Relaxed structures from a DFT study of the Ru vacancy at the top of the slip by 1/3[-12-10] on (10-10) in Ru (P63/mmc)

They can include metastable forms and reference structures, such as a clean host or a free molecule. Learned potentials proposed many of the starting structures, and made any amorphous part.

A guest at one site (Ru143), relaxed in r2SCAN with the slip held:
143
Lattice="5.4086 -8.5252 0 5.4086 8.5252 0 0.2704 0 21.2724" pbc="T T T"
Ru 5.408 -5.329 0.718
Ru 2.704 -1.066 0.717
Ru 5.41 -1.065 0.718
Ru 8.113 -1.064 0.721
Ru 2.704 3.197 0.717
Ru 5.41 3.196 0.718
Ru 8.113 3.195 0.721
Ru 5.408 7.46 0.718
Ru 4.057 -3.198 1.5
Ru 6.76 -3.196 1.501
Ru 1.348 1.066 1.498
Ru 4.06 1.066 1.499
Ru 6.761 1.066 1.502
Ru 9.466 1.066 1.504
Ru 4.057 5.329 1.5
Ru 6.76 5.327 1.501
Ru 4.061 -5.329 3.059
Ru 6.76 -5.327 3.054
Ru 1.352 -1.067 3.054
Ru 4.057 -1.068 3.054
Ru 6.757 -1.064 3.06
Ru 9.469 -1.065 3.059
Ru 4.057 3.2 3.054
Ru 6.757 3.196 3.06
Ru 2.704 -3.193 3.836
Ru 5.407 -3.196 3.844
Ru 8.113 -3.201 3.836
Ru 2.704 1.066 3.825
Ru 8.113 1.066 3.844
Ru 5.407 5.327 3.844
Ru 5.42 -7.46 3.865
Ru 5.399 1.066 3.862
Ru 5.406 -5.327 5.419
Ru 2.701 -1.055 5.401
Ru 5.412 -1.066 5.422
Ru 8.116 -1.081 5.41
Ru 2.701 3.186 5.401
Ru 5.412 3.197 5.422
Ru 8.116 3.213 5.41
Ru 5.406 7.458 5.419
Ru 4.056 -3.183 6.223
Ru 6.759 -3.202 6.217
Ru 1.369 1.066 6.215
Ru 4.049 1.066 6.183
Ru 6.759 1.066 6.216
Ru 9.462 1.066 6.216
Ru 4.056 5.314 6.223
Ru 6.759 5.334 6.217
Ru 4.061 -5.323 7.68
Ru 6.803 -5.325 7.681
Ru 1.394 -1.069 7.681
Ru 6.771 -1.065 7.678
Ru 9.469 -1.071 7.68
Ru 4 -1.045 7.692
Ru 4 3.176 7.692
Ru 6.771 3.197 7.678
Ru 5.433 -7.46 8.568
Ru 2.705 -3.216 8.575
Ru 5.409 -3.169 8.575
Ru 8.113 -3.178 8.575
Ru 5.378 1.066 8.579
Ru 8.118 1.066 8.57
Ru 5.409 5.301 8.575
Ru 4.321 -5.342 10.228
Ru 7.019 -5.296 10.197
Ru 1.611 -1.098 10.197
Ru 4.344 -1.094 10.229
Ru 7.032 -1.072 10.237
Ru 9.73 -1.052 10.228
Ru 4.344 3.225 10.229
Ru 7.032 3.204 10.237
Ru 2.981 1.066 10.997
Ru 5.688 -7.46 11.105
Ru 2.976 -3.206 11.125
Ru 5.675 -3.214 11.126
Ru 8.384 -3.188 11.125
Ru 5.679 1.066 11.108
Ru 8.374 1.066 11.124
Ru 5.675 5.345 11.126
Ru 5.678 -5.334 12.599
Ru 2.975 -1.067 12.563
Ru 5.682 -1.068 12.592
Ru 8.382 -1.064 12.598
Ru 2.975 3.199 12.563
Ru 5.682 3.199 12.592
Ru 8.382 3.195 12.598
Ru 5.678 7.465 12.599
Ru 4.313 1.066 13.344
Ru 4.326 -3.193 13.39
Ru 7.037 -3.205 13.389
Ru 1.631 1.066 13.354
Ru 7.028 1.066 13.39
Ru 9.735 1.066 13.386
Ru 4.326 5.324 13.39
Ru 7.037 5.336 13.389
Ru 4.328 -5.329 14.958
Ru 7.033 -5.332 14.953
Ru 1.625 -1.062 14.953
Ru 4.324 -1.061 14.95
Ru 7.031 -1.066 14.96
Ru 9.736 -1.065 14.958
Ru 4.324 3.193 14.95
Ru 7.031 3.197 14.96
Ru 5.683 -7.46 15.733
Ru 2.975 -3.194 15.743
Ru 5.679 -3.196 15.742
Ru 8.383 -3.2 15.743
Ru 2.974 1.066 15.738
Ru 5.675 1.066 15.733
Ru 8.383 1.066 15.742
Ru 5.679 5.327 15.742
Ru 5.679 -5.329 17.295
Ru 2.975 -1.066 17.297
Ru 5.679 -1.065 17.294
Ru 8.383 -1.065 17.299
Ru 2.975 3.197 17.297
Ru 5.679 3.196 17.294
Ru 8.383 3.197 17.299
Ru 5.679 7.46 17.295
Ru 4.327 -3.197 18.08
Ru 7.031 -3.197 18.08
Ru 1.623 1.066 18.076
Ru 4.326 1.066 18.076
Ru 7.03 1.066 18.079
Ru 9.737 1.066 18.08
Ru 4.327 5.328 18.08
Ru 7.031 5.328 18.08
Ru 4.328 -5.329 19.646
Ru 7.032 -5.328 19.646
Ru 1.624 -1.065 19.646
Ru 4.326 -1.066 19.646
Ru 7.03 -1.065 19.646
Ru 9.736 -1.065 19.646
Ru 4.326 3.197 19.646
Ru 7.03 3.197 19.646
Ru 5.681 -7.46 20.423
Ru 2.975 -3.198 20.424
Ru 5.679 -3.197 20.423
Ru 8.384 -3.196 20.424
Ru 2.975 1.066 20.423
Ru 5.677 1.066 20.423
Ru 8.383 1.066 20.423
Ru 5.679 5.328 20.423

A guest at one site (Ru143), relaxed in r2SCAN with the slip held:
143
Lattice="5.4086 -8.5252 0 5.4086 8.5252 0 0.2704 0 21.2724" pbc="T T T"
Ru 5.409 -5.328 0.719
Ru 2.706 -1.068 0.719
Ru 5.407 -1.064 0.718
Ru 8.114 -1.063 0.719
Ru 2.705 3.197 0.72
Ru 5.408 3.197 0.721
Ru 8.112 3.197 0.723
Ru 5.407 7.458 0.718
Ru 4.057 -3.2 1.509
Ru 6.761 -3.195 1.498
Ru 1.352 1.064 1.498
Ru 4.056 1.068 1.509
Ru 6.76 1.067 1.504
Ru 9.465 1.069 1.509
Ru 4.056 5.326 1.509
Ru 6.76 5.327 1.504
Ru 4.071 -5.328 3.083
Ru 6.761 -5.328 3.056
Ru 1.353 -1.062 3.055
Ru 4.056 -1.066 3.061
Ru 6.762 -1.069 3.055
Ru 9.465 -1.066 3.061
Ru 4.041 3.197 3.084
Ru 6.759 3.197 3.056
Ru 5.414 -7.459 3.836
Ru 2.704 -3.195 3.841
Ru 5.414 -3.197 3.836
Ru 8.108 -3.195 3.838
Ru 2.699 1.064 3.838
Ru 5.409 1.062 3.842
Ru 8.113 1.063 3.841
Ru 5.409 5.332 3.842
Ru 5.415 -5.328 5.418
Ru 2.701 -1.057 5.417
Ru 5.414 -1.08 5.41
Ru 8.11 -1.074 5.417
Ru 2.702 3.197 5.406
Ru 5.411 3.197 5.423
Ru 8.102 3.197 5.412
Ru 5.414 7.474 5.41
Ru 4.062 -3.205 6.206
Ru 4.05 1.069 6.209
Ru 6.759 1.058 6.207
Ru 9.47 1.074 6.206
Ru 4.05 5.325 6.209
Ru 6.759 5.336 6.207
Ru 6.764 -3.228 6.265
Ru 1.355 1.097 6.265
Ru 4.079 -5.328 7.675
Ru 1.35 -1.056 7.681
Ru 4.077 -1.071 7.675
Ru 6.759 -1.075 7.681
Ru 9.486 -1.06 7.675
Ru 3.994 3.197 7.691
Ru 6.763 3.197 7.674
Ru 8.123 -3.128 8.548
Ru 2.715 0.997 8.548
Ru 5.41 -7.443 8.561
Ru 2.7 -3.186 8.56
Ru 5.41 -3.213 8.561
Ru 5.401 1.068 8.566
Ru 8.108 1.054 8.56
Ru 5.401 5.326 8.566
Ru 7.025 -5.328 10.148
Ru 4.336 -5.328 10.209
Ru 1.622 -1.093 10.23
Ru 4.327 -1.085 10.221
Ru 7.031 -1.039 10.23
Ru 9.736 -1.046 10.221
Ru 4.325 3.197 10.224
Ru 7.029 3.197 10.224
Ru 5.689 -7.453 11.101
Ru 2.975 -3.205 11.121
Ru 5.689 -3.204 11.101
Ru 8.378 -3.199 11.096
Ru 2.969 1.067 11.096
Ru 5.674 1.073 11.121
Ru 8.384 1.073 11.121
Ru 5.674 5.321 11.121
Ru 2.962 3.197 12.546
Ru 5.684 -5.328 12.573
Ru 2.976 -1.066 12.585
Ru 5.68 -1.067 12.586
Ru 8.384 -1.065 12.585
Ru 5.682 3.197 12.598
Ru 8.384 3.197 12.594
Ru 5.68 7.461 12.586
Ru 4.329 -3.196 13.381
Ru 7.033 -3.197 13.381
Ru 1.625 1.066 13.381
Ru 4.322 1.068 13.379
Ru 7.031 1.062 13.388
Ru 9.738 1.065 13.381
Ru 4.322 5.326 13.379
Ru 7.031 5.332 13.388
Ru 4.331 -5.328 14.954
Ru 7.031 -5.328 14.954
Ru 1.623 -1.066 14.958
Ru 4.327 -1.065 14.956
Ru 7.031 -1.066 14.958
Ru 9.736 -1.066 14.956
Ru 4.321 3.197 14.953
Ru 7.032 3.197 14.959
Ru 5.681 -7.46 15.741
Ru 2.977 -3.197 15.742
Ru 5.681 -3.197 15.741
Ru 8.382 -3.198 15.741
Ru 2.973 1.067 15.741
Ru 5.677 1.067 15.742
Ru 8.385 1.066 15.742
Ru 5.677 5.327 15.742
Ru 5.68 -5.328 17.295
Ru 2.974 -1.066 17.297
Ru 5.68 -1.065 17.297
Ru 8.383 -1.065 17.297
Ru 2.974 3.197 17.295
Ru 5.678 3.197 17.297
Ru 8.383 3.197 17.298
Ru 5.68 7.459 17.297
Ru 4.327 -3.197 18.081
Ru 7.031 -3.196 18.081
Ru 1.623 1.065 18.081
Ru 4.327 1.066 18.08
Ru 7.031 1.066 18.079
Ru 9.735 1.066 18.081
Ru 4.327 5.328 18.08
Ru 7.031 5.327 18.079
Ru 4.33 -5.328 19.649
Ru 7.031 -5.328 19.649
Ru 1.623 -1.067 19.647
Ru 4.327 -1.066 19.648
Ru 7.031 -1.064 19.647
Ru 9.736 -1.066 19.648
Ru 4.324 3.197 19.649
Ru 7.031 3.197 19.648
Ru 5.679 -7.461 20.423
Ru 2.976 -3.198 20.425
Ru 5.679 -3.196 20.423
Ru 8.383 -3.196 20.424
Ru 2.974 1.065 20.424
Ru 5.677 1.067 20.425
Ru 8.385 1.067 20.425
Ru 5.677 5.327 20.425

A guest at one site (Ru143), relaxed in r2SCAN with the slip held:
143
Lattice="5.4086 -8.5252 0 5.4086 8.5252 0 0.2704 0 21.2724" pbc="T T T"
Ru 5.409 -5.327 0.721
Ru 2.704 -1.067 0.721
Ru 5.404 -1.064 0.722
Ru 8.117 -1.064 0.723
Ru 2.704 3.198 0.721
Ru 5.404 3.196 0.722
Ru 8.117 3.196 0.723
Ru 5.409 7.459 0.721
Ru 4.056 -3.197 1.5
Ru 6.761 -3.203 1.502
Ru 1.352 1.066 1.496
Ru 4.045 1.066 1.527
Ru 6.761 1.066 1.507
Ru 9.477 1.066 1.526
Ru 4.056 5.328 1.5
Ru 6.761 5.335 1.502
Ru 4.052 -5.326 3.054
Ru 6.76 -5.342 3.062
Ru 1.352 -1.052 3.062
Ru 4.061 -1.068 3.054
Ru 6.761 -1.077 3.053
Ru 9.46 -1.068 3.054
Ru 4.061 3.199 3.054
Ru 6.761 3.208 3.053
Ru 2.706 -3.194 3.84
Ru 5.407 -3.2 3.841
Ru 8.115 -3.2 3.84
Ru 5.411 1.066 3.84
Ru 8.112 1.066 3.842
Ru 5.407 5.332 3.841
Ru 5.407 -7.46 3.851
Ru 2.705 1.066 3.851
Ru 5.429 -5.336 5.422
Ru 2.686 -1.063 5.419
Ru 5.411 -1.069 5.408
Ru 8.108 -1.068 5.408
Ru 2.686 3.194 5.419
Ru 5.411 3.2 5.408
Ru 8.108 3.199 5.408
Ru 5.429 7.467 5.422
Ru 4.055 -3.198 6.199
Ru 6.76 -3.208 6.2
Ru 4.055 1.066 6.201
Ru 6.762 1.066 6.213
Ru 9.469 1.066 6.208
Ru 4.055 5.329 6.199
Ru 6.76 5.339 6.2
Ru 6.763 -5.375 7.624
Ru 1.354 -1.019 7.624
Ru 4.054 -5.333 7.67
Ru 4.056 -1.058 7.666
Ru 6.762 -1.077 7.683
Ru 9.463 -1.061 7.67
Ru 4.056 3.19 7.666
Ru 6.762 3.208 7.683
Ru 5.495 -7.46 8.541
Ru 2.641 1.066 8.526
Ru 2.689 -3.16 8.559
Ru 5.413 -3.231 8.555
Ru 8.098 -3.233 8.559
Ru 5.414 1.066 8.575
Ru 8.107 1.066 8.578
Ru 5.413 5.362 8.555
Ru 4.317 -5.306 10.225
Ru 7.032 -5.328 10.226
Ru 1.624 -1.066 10.226
Ru 4.332 -1.089 10.226
Ru 7.034 -1.061 10.231
Ru 9.726 -1.088 10.225
Ru 4.332 3.22 10.226
Ru 7.034 3.192 10.231
Ru 5.655 -7.46 11.103
Ru 2.972 -3.204 11.118
Ru 5.684 -3.193 11.121
Ru 8.38 -3.189 11.118
Ru 2.992 1.066 11.071
Ru 5.678 1.066 11.12
Ru 8.385 1.066 11.121
Ru 5.684 5.325 11.121
Ru 5.678 -5.33 12.585
Ru 2.975 -1.063 12.575
Ru 5.678 -1.063 12.595
Ru 8.385 -1.064 12.6
Ru 2.975 3.194 12.575
Ru 5.678 3.194 12.595
Ru 8.385 3.195 12.6
Ru 5.678 7.461 12.585
Ru 4.328 -3.196 13.388
Ru 7.031 -3.198 13.389
Ru 1.621 1.066 13.363
Ru 4.326 1.066 13.386
Ru 7.031 1.066 13.391
Ru 9.736 1.066 13.392
Ru 4.328 5.328 13.388
Ru 7.031 5.329 13.389
Ru 4.327 -5.328 14.963
Ru 7.032 -5.329 14.957
Ru 1.623 -1.065 14.957
Ru 4.327 -1.065 14.961
Ru 7.031 -1.067 14.964
Ru 9.735 -1.066 14.963
Ru 4.327 3.196 14.961
Ru 7.031 3.198 14.964
Ru 5.681 -7.46 15.74
Ru 2.975 -3.195 15.745
Ru 5.679 -3.197 15.745
Ru 8.383 -3.199 15.745
Ru 2.974 1.066 15.742
Ru 5.678 1.066 15.743
Ru 8.383 1.066 15.745
Ru 5.679 5.329 15.745
Ru 5.68 -5.329 17.298
Ru 2.974 -1.066 17.299
Ru 5.678 -1.066 17.3
Ru 8.384 -1.066 17.3
Ru 2.974 3.197 17.299
Ru 5.678 3.197 17.3
Ru 8.384 3.197 17.3
Ru 5.68 7.46 17.298
Ru 4.327 -3.197 18.083
Ru 7.031 -3.197 18.082
Ru 1.623 1.066 18.081
Ru 4.324 1.066 18.082
Ru 7.031 1.066 18.085
Ru 9.738 1.066 18.083
Ru 4.327 5.328 18.083
Ru 7.031 5.329 18.082
Ru 4.327 -5.33 19.649
Ru 7.031 -5.328 19.648
Ru 1.623 -1.066 19.648
Ru 4.327 -1.064 19.65
Ru 7.031 -1.065 19.649
Ru 9.735 -1.064 19.649
Ru 4.327 3.195 19.65
Ru 7.031 3.197 19.649
Ru 5.679 -7.46 20.426
Ru 2.975 -3.198 20.424
Ru 5.679 -3.197 20.424
Ru 8.383 -3.196 20.424
Ru 2.975 1.066 20.426
Ru 5.681 1.066 20.425
Ru 8.382 1.066 20.426
Ru 5.679 5.328 20.424

A guest at one site (Ru143), relaxed in r2SCAN with the slip held:
143
Lattice="5.4086 -8.5252 0 5.4086 8.5252 0 0.2704 0 21.2724" pbc="T T T"
Ru 5.417 -5.328 0.718
Ru 2.704 -1.061 0.716
Ru 5.409 -1.066 0.72
Ru 8.113 -1.071 0.716
Ru 5.4 3.197 0.718
Ru 8.112 3.197 0.714
Ru 5.409 7.459 0.72
Ru 4.051 -3.196 1.498
Ru 6.793 -3.205 1.478
Ru 1.384 1.073 1.478
Ru 4.024 1.073 1.478
Ru 6.766 1.065 1.499
Ru 9.46 1.065 1.498
Ru 4.024 5.321 1.478
Ru 6.766 5.329 1.499
Ru 4.05 -5.328 3.049
Ru 6.767 -5.328 3.031
Ru 1.352 -1.061 3.041
Ru 4.056 -1.06 3.041
Ru 6.761 -1.071 3.041
Ru 9.465 -1.071 3.041
Ru 4.051 3.197 3.03
Ru 6.767 3.197 3.049
Ru 5.402 -7.461 3.827
Ru 2.704 -3.182 3.833
Ru 5.402 -3.196 3.827
Ru 8.113 -3.211 3.822
Ru 2.704 1.08 3.822
Ru 5.414 1.065 3.828
Ru 8.113 1.051 3.833
Ru 5.414 5.329 3.828
Ru 5.424 -5.328 5.376
Ru 2.704 -1.059 5.403
Ru 5.409 -1.065 5.401
Ru 8.113 -1.072 5.403
Ru 2.704 3.197 5.409
Ru 5.394 3.197 5.377
Ru 8.113 3.197 5.395
Ru 5.409 7.459 5.401
Ru 4.061 -3.197 6.195
Ru 6.76 -3.196 6.197
Ru 1.351 1.065 6.197
Ru 4.057 1.065 6.198
Ru 6.756 1.066 6.195
Ru 9.47 1.066 6.195
Ru 4.057 5.329 6.198
Ru 6.756 5.328 6.195
Ru 4.059 -5.328 7.666
Ru 6.758 -5.328 7.67
Ru 1.351 -1.066 7.672
Ru 4.056 -1.066 7.672
Ru 6.76 -1.065 7.672
Ru 9.465 -1.066 7.672
Ru 4.059 3.197 7.67
Ru 6.759 3.197 7.666
Ru 5.408 -7.457 8.561
Ru 2.705 -3.201 8.561
Ru 5.408 -3.199 8.561
Ru 8.113 -3.198 8.563
Ru 2.704 1.067 8.563
Ru 5.409 1.069 8.562
Ru 8.114 1.07 8.561
Ru 5.409 5.325 8.562
Ru 4.327 -5.328 10.228
Ru 7.029 -5.328 10.229
Ru 1.623 -1.066 10.23
Ru 4.328 -1.067 10.23
Ru 7.032 -1.065 10.23
Ru 9.737 -1.064 10.23
Ru 4.327 3.197 10.229
Ru 7.029 3.197 10.227
Ru 5.678 -7.46 11.121
Ru 2.974 -3.197 11.12
Ru 5.678 -3.197 11.121
Ru 8.384 -3.197 11.122
Ru 2.975 1.066 11.122
Ru 5.68 1.066 11.121
Ru 8.383 1.066 11.12
Ru 5.68 5.328 11.121
Ru 5.68 -5.328 12.596
Ru 2.975 -1.065 12.597
Ru 5.679 -1.066 12.596
Ru 8.384 -1.066 12.597
Ru 2.975 3.197 12.596
Ru 5.677 3.197 12.596
Ru 8.383 3.197 12.599
Ru 5.679 7.46 12.596
Ru 4.327 -3.198 13.392
Ru 7.031 -3.197 13.391
Ru 1.623 1.065 13.391
Ru 4.327 1.065 13.391
Ru 7.03 1.066 13.392
Ru 9.736 1.067 13.392
Ru 4.327 5.328 13.391
Ru 7.03 5.328 13.392
Ru 4.326 -5.328 14.967
Ru 7.033 -5.328 14.967
Ru 1.622 -1.068 14.965
Ru 4.328 -1.068 14.965
Ru 7.03 -1.064 14.965
Ru 9.736 -1.064 14.965
Ru 4.325 3.197 14.967
Ru 7.032 3.197 14.967
Ru 2.975 -3.199 15.75
Ru 8.383 -3.195 15.744
Ru 2.975 1.064 15.744
Ru 8.383 1.068 15.75
Ru 5.679 -7.457 15.756
Ru 5.679 -3.2 15.756
Ru 5.679 1.069 15.756
Ru 5.679 5.325 15.756
Ru 5.692 -5.328 17.331
Ru 2.975 -1.062 17.3
Ru 5.679 -1.066 17.306
Ru 8.384 -1.069 17.3
Ru 2.975 3.197 17.299
Ru 5.666 3.197 17.332
Ru 8.383 3.197 17.301
Ru 5.679 7.46 17.306
Ru 4.328 -3.194 18.086
Ru 7.035 -3.197 18.082
Ru 1.626 1.066 18.082
Ru 4.323 1.065 18.082
Ru 7.031 1.062 18.086
Ru 9.736 1.062 18.086
Ru 4.323 5.328 18.082
Ru 7.031 5.332 18.086
Ru 4.321 -5.328 19.648
Ru 7.037 3.197 19.648
Ru 7.036 -5.328 19.663
Ru 1.626 -1.062 19.651
Ru 4.324 -1.062 19.651
Ru 7.034 -1.069 19.651
Ru 9.732 -1.069 19.651
Ru 4.322 3.197 19.662
Ru 5.683 -7.458 20.43
Ru 2.975 -3.191 20.423
Ru 5.683 -3.198 20.43
Ru 5.675 1.067 20.43
Ru 8.383 1.06 20.423
Ru 5.675 5.327 20.43
Ru 8.383 -3.204 20.461
Ru 2.975 1.073 20.461

A guest at one site (Ru143), relaxed in r2SCAN with the slip held:
143
Lattice="5.4086 -8.5252 0 5.4086 8.5252 0 0.2704 0 21.2724" pbc="T T T"
Ru 5.412 -5.328 0.7
Ru 2.705 -1.059 0.707
Ru 5.408 -1.073 0.707
Ru 8.114 -1.072 0.707
Ru 2.701 3.197 0.699
Ru 5.414 3.197 0.712
Ru 8.107 3.197 0.712
Ru 5.408 7.467 0.707
Ru 4.051 -3.195 1.492
Ru 6.761 -3.21 1.485
Ru 1.352 1.079 1.485
Ru 4.062 1.064 1.492
Ru 6.76 1.051 1.497
Ru 9.46 1.064 1.492
Ru 4.062 5.33 1.492
Ru 6.76 5.343 1.497
Ru 4.07 -5.328 3.021
Ru 1.352 -1.057 3.046
Ru 4.057 -1.066 3.046
Ru 6.761 -1.075 3.046
Ru 9.465 -1.066 3.046
Ru 4.043 3.197 3.021
Ru 6.76 3.197 3.043
Ru 6.761 -5.328 3.052
Ru 5.408 -7.46 3.828
Ru 2.708 -3.197 3.826
Ru 5.408 -3.196 3.828
Ru 8.113 -3.196 3.829
Ru 2.705 1.065 3.829
Ru 5.405 1.066 3.825
Ru 8.117 1.066 3.826
Ru 5.405 5.328 3.825
Ru 5.407 -5.328 5.403
Ru 2.704 -1.066 5.403
Ru 5.409 -1.065 5.404
Ru 8.112 -1.065 5.403
Ru 2.706 3.197 5.403
Ru 5.412 3.197 5.401
Ru 8.11 3.197 5.402
Ru 5.409 7.459 5.404
Ru 4.056 -3.197 6.199
Ru 6.761 -3.197 6.199
Ru 1.352 1.066 6.199
Ru 4.056 1.066 6.199
Ru 6.761 1.066 6.196
Ru 9.465 1.066 6.199
Ru 4.056 5.328 6.199
Ru 6.761 5.328 6.196
Ru 4.056 -5.328 7.672
Ru 6.761 -5.328 7.673
Ru 1.353 -1.065 7.674
Ru 4.056 -1.066 7.674
Ru 6.761 -1.066 7.674
Ru 9.465 -1.066 7.674
Ru 4.057 3.197 7.672
Ru 6.76 3.197 7.672
Ru 5.409 -7.46 8.565
Ru 2.704 -3.197 8.565
Ru 5.409 -3.196 8.565
Ru 8.112 -3.197 8.565
Ru 2.703 1.066 8.565
Ru 5.409 1.065 8.565
Ru 8.113 1.066 8.565
Ru 5.409 5.329 8.565
Ru 4.326 -5.328 10.233
Ru 7.031 -5.328 10.234
Ru 1.623 -1.066 10.234
Ru 4.327 -1.066 10.232
Ru 7.031 -1.065 10.234
Ru 9.736 -1.065 10.232
Ru 4.328 3.197 10.232
Ru 7.031 3.197 10.235
Ru 5.677 -7.459 11.123
Ru 2.976 -3.198 11.124
Ru 5.677 -3.197 11.123
Ru 8.385 -3.197 11.122
Ru 2.977 1.066 11.122
Ru 5.678 1.066 11.124
Ru 8.384 1.066 11.124
Ru 5.678 5.328 11.124
Ru 5.681 -5.328 12.598
Ru 2.976 -1.066 12.595
Ru 5.678 -1.065 12.596
Ru 8.385 -1.065 12.595
Ru 2.972 3.197 12.598
Ru 5.684 3.197 12.598
Ru 8.378 3.197 12.599
Ru 5.678 7.459 12.596
Ru 4.327 -3.2 13.399
Ru 7.031 -3.195 13.388
Ru 1.623 1.064 13.388
Ru 4.327 1.069 13.4
Ru 7.031 1.066 13.395
Ru 9.735 1.069 13.399
Ru 4.327 5.325 13.4
Ru 7.031 5.328 13.395
Ru 4.34 -5.328 14.995
Ru 7.031 -5.328 14.963
Ru 1.623 -1.061 14.964
Ru 4.327 -1.066 14.968
Ru 7.031 -1.07 14.964
Ru 9.735 -1.066 14.968
Ru 4.315 3.197 14.996
Ru 7.031 3.197 14.962
Ru 5.682 -7.46 15.748
Ru 5.682 -3.197 15.748
Ru 8.38 -3.196 15.748
Ru 2.971 1.065 15.748
Ru 2.975 -3.193 15.751
Ru 5.679 1.061 15.751
Ru 8.383 1.062 15.751
Ru 5.679 5.333 15.751
Ru 5.684 -5.328 17.315
Ru 2.973 -1.063 17.304
Ru 5.681 -1.069 17.304
Ru 8.381 -1.069 17.304
Ru 2.969 3.197 17.315
Ru 5.684 3.197 17.3
Ru 8.378 3.197 17.3
Ru 5.681 7.463 17.304
Ru 4.33 -3.198 18.088
Ru 7.031 -3.201 18.117
Ru 1.623 1.07 18.117
Ru 4.323 1.067 18.088
Ru 7.031 1.06 18.083
Ru 9.739 1.066 18.088
Ru 4.323 5.327 18.088
Ru 7.031 5.334 18.083
Ru 4.334 -5.328 19.647
Ru 1.623 -1.059 19.647
Ru 7.031 -1.073 19.647
Ru 4.32 3.197 19.648
Ru 7.031 3.197 19.646
Ru 4.327 -1.066 19.651
Ru 9.735 -1.066 19.651
Ru 5.71 -7.448 20.403
Ru 2.969 -3.195 20.423
Ru 5.71 -3.208 20.403
Ru 8.352 -3.207 20.403
Ru 2.944 1.076 20.403
Ru 5.684 1.064 20.424
Ru 8.378 1.064 20.423
Ru 5.684 5.33 20.424
